Relaxed structures: I4/m Ba2CaWO6(001) on Fm-3m CaS(100)

1 cell of Ba2CaWO6(001) on 2 of CaS(100), with [010] along [001]; the film is strained by −4.1% and −4.1% in the plane and +3.0% along its normal. The learned potential PET-MAD placed the film on the substrate, for up to three pairs of terminations. DFT then relaxed up to 6 Å on each side of the interface, with the rest of the substrate held and the rest of the film rigid, and the same atoms of each slab alone.

The interface (10 Ba, 19 Ca, 30 O, 14 S and 5 W atoms), relaxed in r2SCAN+rVV10:
78
Lattice="4.0193 4.0193 0 -4.0193 4.0193 0 0 0 53.76" pbc="T T F"
S -2.006 2.008 7.311
S -2.006 6.027 7.311
Ca -4.016 4.017 7.392
Ca 0.003 4.017 7.392
Ca -2.007 2.009 10.151
S -4.019 4.019 10.185
S 0 4.019 10.185
Ca -2.007 6.028 10.151
Ca 0 0 13.008
S -2.01 2.01 13.008
S 2.01 2.01 13.008
Ca 0 4.019 13.008
S 0 0 15.85
Ca -2.01 2.01 15.85
Ca 2.01 2.01 15.85
S 0 4.019 15.85
Ca 0 0 18.692
S -2.01 2.01 18.692
S 2.01 2.01 18.692
Ca 0 4.019 18.692
Ca -2.009 2.01 21.492
Ca 2.01 2.01 21.478
S 0.001 0 21.571
S 0.001 4.019 21.571
S -2.008 6.029 24.185
S -2.009 2.011 24.304
Ca 0.001 0.001 24.595
Ca 0.002 4.019 24.599
O -0.195 1.472 26.75
W -2.008 2.009 26.825
O -1.473 3.823 26.753
O 1.474 4.215 26.751
Ca -2.008 6.029 26.797
O 0.198 6.564 26.754
O -2.006 2.008 28.752
Ba -4.016 4.019 28.959
Ba 0.002 4.02 28.96
O -2.008 6.029 29.178
Ca -2.007 2.01 31.139
O 0.156 2.382 31.134
O 2.385 3.866 31.132
O -2.379 4.172 31.132
O -0.15 5.656 31.132
W -2.007 6.029 31.134
O -2.006 6.029 33.088
Ba -4.016 4.019 33.292
Ba 0.003 4.019 33.293
O -2.006 2.012 33.499
Ca -2.007 6.03 35.449
O -0.142 1.724 35.451
W -2.006 2.01 35.451
O -1.725 3.874 35.455
O 1.729 4.167 35.454
O 0.149 6.311 35.453
O -2.006 2.01 37.406
Ba -4.016 4.019 37.611
Ba 0.003 4.019 37.61
O -2.006 6.031 37.817
Ca -2.007 2.011 39.767
O 0.149 2.292 39.771
O 2.295 3.874 39.773
O -2.29 4.167 39.772
O -0.142 5.743 39.769
W -2.006 6.03 39.769
O -2.005 6.029 41.716
Ba -4.015 4.02 41.903
Ba 0.004 4.021 41.902
O -2.006 2.011 42.151
O -0.161 1.559 44.099
W -2.004 2.011 44.106
O -1.555 3.853 44.103
O 1.563 4.187 44.1
O 0.171 6.477 44.106
Ca -2.005 6.031 44.166
O -2.001 2.007 46.06
Ba -4.003 4.028 46.213
Ba 0.011 4.019 46.213
O 1.992 1.999 46.452

The strained slab of I4/m Ba2CaWO6(001) alone (10 Ba, 5 Ca, 30 O and 5 W atoms), relaxed in r2SCAN+rVV10:
50
Lattice="4.0193 4.0193 0 -4.0193 4.0193 0 0 0 33.6" pbc="T T F"
O -1.987 3.7 6.718
O 1.993 4.34 6.713
Ca -2.006 6.029 6.923
W -2.006 2.009 7.386
O -0.119 1.99 7.559
O 0.126 6.047 7.56
O -2.006 2.007 9.273
Ba -4.015 4.019 9.405
Ba 0.003 4.019 9.407
O -2.006 6.031 9.613
O 2.397 3.869 11.545
O -2.388 4.171 11.543
Ca -2.006 2.01 11.624
O 0.158 2.394 11.593
O -0.149 5.645 11.592
W -2.005 6.03 11.552
O -2.005 6.03 13.528
Ba -4.016 4.019 13.732
Ba 0.004 4.02 13.733
O -2.005 2.013 13.939
O -0.141 1.725 15.891
W -2.005 2.011 15.891
O -1.724 3.874 15.895
O 1.73 4.167 15.894
Ca -2.006 6.031 15.889
O 0.15 6.312 15.893
O -2.005 2.011 17.846
Ba 0.004 4.019 18.05
Ba -4.015 4.02 18.051
O -2.005 6.032 18.257
Ca -2.006 2.011 20.207
O 0.15 2.293 20.211
O 2.296 3.874 20.213
O -2.289 4.167 20.212
O -0.141 5.744 20.209
W -2.005 6.03 20.209
O -2.004 6.029 22.156
Ba -4.014 4.021 22.343
Ba 0.005 4.021 22.342
O -2.005 2.012 22.591
O -0.16 1.56 24.538
W -2.003 2.012 24.546
O -1.554 3.854 24.544
O 1.564 4.187 24.54
O 0.172 6.477 24.546
Ca -2.004 6.031 24.606
O -2 2.007 26.5
Ba -4.002 4.029 26.654
Ba 0.012 4.02 26.653
O 1.993 2 26.892

The interface (10 Ba, 19 Ca, 30 O, 14 S and 5 W atoms), relaxed in r2SCAN+rVV10:
78
Lattice="4.0193 4.0193 0 -4.0193 4.0193 0 0 0 53.76" pbc="T T F"
S -2.006 2.008 6.922
S -2.006 6.027 6.922
Ca -4.016 4.017 7.003
Ca 0.003 4.017 7.003
Ca -2.007 2.009 9.762
S -4.019 4.019 9.796
S 0 4.019 9.796
Ca -2.007 6.028 9.762
Ca 0 0 12.619
S -2.01 2.01 12.619
S 2.01 2.01 12.619
Ca 0 4.019 12.619
S 0 0 15.461
Ca -2.01 2.01 15.461
Ca 2.01 2.01 15.461
S 0 4.019 15.461
Ca 0 0 18.303
S -2.01 2.01 18.303
S 2.01 2.01 18.303
Ca 0 4.019 18.303
Ca -2.01 2.011 21.126
Ca 2.009 2.011 21.126
S 0 4.02 21.132
S 0 0.001 21.159
S -2.01 2.012 23.944
S 2.009 2.012 23.944
Ca 0 4.021 23.878
Ca 0 0.002 24.234
O -0.001 0.002 26.544
Ba -2.01 2.014 26.995
Ba 2.01 2.015 26.995
O 0 4.023 27.078
Ca 0 0.004 28.956
W -0.001 4.024 29.044
O -0.321 2.161 29.059
O 1.862 3.704 29.06
O -1.863 4.344 29.059
O 0.319 5.886 29.06
O -0.001 4.023 30.991
Ba -2.01 2.013 31.216
Ba 2.009 2.014 31.217
O 0 0.005 31.399
Ca -0.001 4.024 33.349
W 0 0.004 33.351
O 0.281 1.867 33.355
O -2.156 3.737 33.351
O 2.155 4.305 33.353
O -0.285 6.179 33.353
O 0 0.004 35.305
Ba -2.01 2.013 35.511
Ba 2.009 2.012 35.509
O 0 4.025 35.717
Ca -0.001 0.004 37.667
O -0.284 2.16 37.671
O 1.863 3.737 37.669
W 0 4.023 37.669
O -1.864 4.305 37.671
O 0.281 5.887 37.673
O 0 4.023 39.623
Ba -2.011 2.012 39.827
Ba 2.009 2.013 39.829
O 0 0.006 40.035
Ca 0 4.022 41.936
O 0.37 1.859 42.029
O -2.163 3.641 41.965
O 2.164 4.398 41.967
O -0.382 6.181 42.002
W 0 8.036 42.012
O 0.002 8.024 43.946
Ba -1.99 2.01 44.153
Ba 2.007 2.009 44.165
O 0.006 4.051 44.291
O -1.885 4.04 46.003
O 1.895 4.012 46.006
W 0.005 4.024 46.18
Ca 0.005 8.028 46.63
O -0.012 2.318 46.809
O 0.016 5.701 46.877

The strained slab of I4/m Ba2CaWO6(001) alone (10 Ba, 5 Ca, 30 O and 5 W atoms), relaxed in r2SCAN+rVV10:
50
Lattice="4.0193 4.0193 0 -4.0193 4.0193 0 0 0 33.6" pbc="T T F"
O 3.892 4.041 6.706
Ba -1.972 1.997 6.932
Ba 2.055 2.056 6.934
O 0.02 4.016 7.09
Ca 0.007 0.014 8.99
W 0.005 4.032 9.041
O -1.839 4.49 9.026
O 0.457 5.876 9.03
O -0.451 2.188 9.059
O 1.848 3.581 9.069
O -0.01 4.044 10.996
Ba -2.01 2.017 11.244
Ba 2.008 2.018 11.244
O 0 0.009 11.425
W -0.002 0.009 13.377
O 0.28 1.872 13.381
O -2.158 3.742 13.377
Ca -0.002 4.028 13.375
O 2.154 4.31 13.379
O -0.286 6.184 13.379
O -0.002 0.008 15.332
Ba -2.012 2.018 15.537
Ba 2.007 2.017 15.536
O -0.002 4.03 15.743
Ca -0.003 0.009 17.693
O -0.286 2.165 17.697
O 1.862 3.742 17.695
W -0.002 4.028 17.695
O -1.866 4.31 17.697
O 0.28 5.891 17.699
O -0.001 4.028 19.649
Ba -2.012 2.017 19.854
Ba 2.007 2.017 19.855
O -0.001 0.01 20.061
W -0.002 0.002 22.039
O -2.165 3.646 21.991
Ca -0.002 4.026 21.962
O 2.162 4.403 21.993
O -0.383 6.186 22.029
O 0.369 1.863 22.055
O 0 8.029 23.972
Ba -1.991 2.015 24.179
Ba 2.005 2.014 24.192
O 0.004 4.056 24.317
O -1.887 4.044 26.029
O 1.893 4.016 26.032
W 0.003 4.029 26.206
Ca 0.003 8.033 26.657
O -0.014 2.323 26.836
O 0.014 5.706 26.903
